Relaxed structures: Fm-3m Ag(100) on R-3m CuAlO2(01-12)

2 cells of Ag(100) on 1 of CuAlO2(01-12), with [011] along [2-1-10]; the film is strained by +1.8% and −1.8% in the plane and +0.0% along its normal. The learned potential PET-MAD placed the film on the substrate, for up to three pairs of terminations. DFT then relaxed up to 6 Å on each side of the interface, with the rest of the substrate held and the rest of the film rigid, and the same atoms of each slab alone.

The interface (Ag12Al8Cu8O16), relaxed in r2SCAN+rVV10:
44
Lattice="2.8343 0 0 0 5.8806 0 0 0 43.2" pbc="T T F"
O 1.416 2.818 6.701
Cu 1.417 1.032 7.19
Al 2.834 3.791 7.266
O 1.416 5.087 7.611
O 2.833 3.541 9.099
Al 1.416 4.711 9.541
Cu 0.001 1.752 9.571
O 2.834 5.853 10.049
O 1.417 4.255 11.397
Cu 1.417 2.466 11.906
Al 0 5.406 11.906
O 1.417 0.677 12.425
O 0 4.937 13.746
Al 1.417 0.208 14.264
Cu 0 3.148 14.264
O 0 1.36 14.782
O 1.417 5.62 16.104
Al 0 0.891 16.622
Cu 1.417 3.832 16.622
O 1.417 2.043 17.14
O 0 0.422 18.461
Al 1.417 1.574 18.979
Cu 0 4.515 18.979
O 0.001 2.726 19.493
O 1.418 1.125 20.841
Al 0.002 2.271 21.339
Cu 1.418 5.221 21.296
O 1.419 3.443 21.797
O 0.001 1.899 23.246
Al 1.42 3.145 23.622
Cu 2.833 0.14 23.909
O 0.004 4.171 24.168
Ag 1.339 1.178 26.291
Ag 1.313 4.146 26.458
Ag 2.739 2.64 28.369
Ag 2.74 5.637 28.398
Ag 1.323 1.211 30.436
Ag 1.324 4.139 30.421
Ag 2.741 2.677 32.468
Ag 2.741 5.617 32.468
Ag 1.32 1.205 34.516
Ag 1.32 4.146 34.516
Ag 2.736 2.677 36.522
Ag 2.736 5.618 36.522

The strained slab of Fm-3m Ag(100) alone (Ag12), relaxed in r2SCAN+rVV10:
12
Lattice="2.8343 0 0 0 5.8806 0 0 0 24" pbc="T T F"
Ag 1.329 1.233 6.925
Ag 1.329 4.173 6.925
Ag 2.747 2.702 8.932
Ag 2.747 5.642 8.932
Ag 1.332 1.231 10.98
Ag 1.332 4.171 10.98
Ag 2.751 2.701 13.02
Ag 2.751 5.642 13.02
Ag 1.329 1.23 15.068
Ag 1.329 4.17 15.068
Ag 2.745 2.701 17.075
Ag 2.745 5.642 17.075
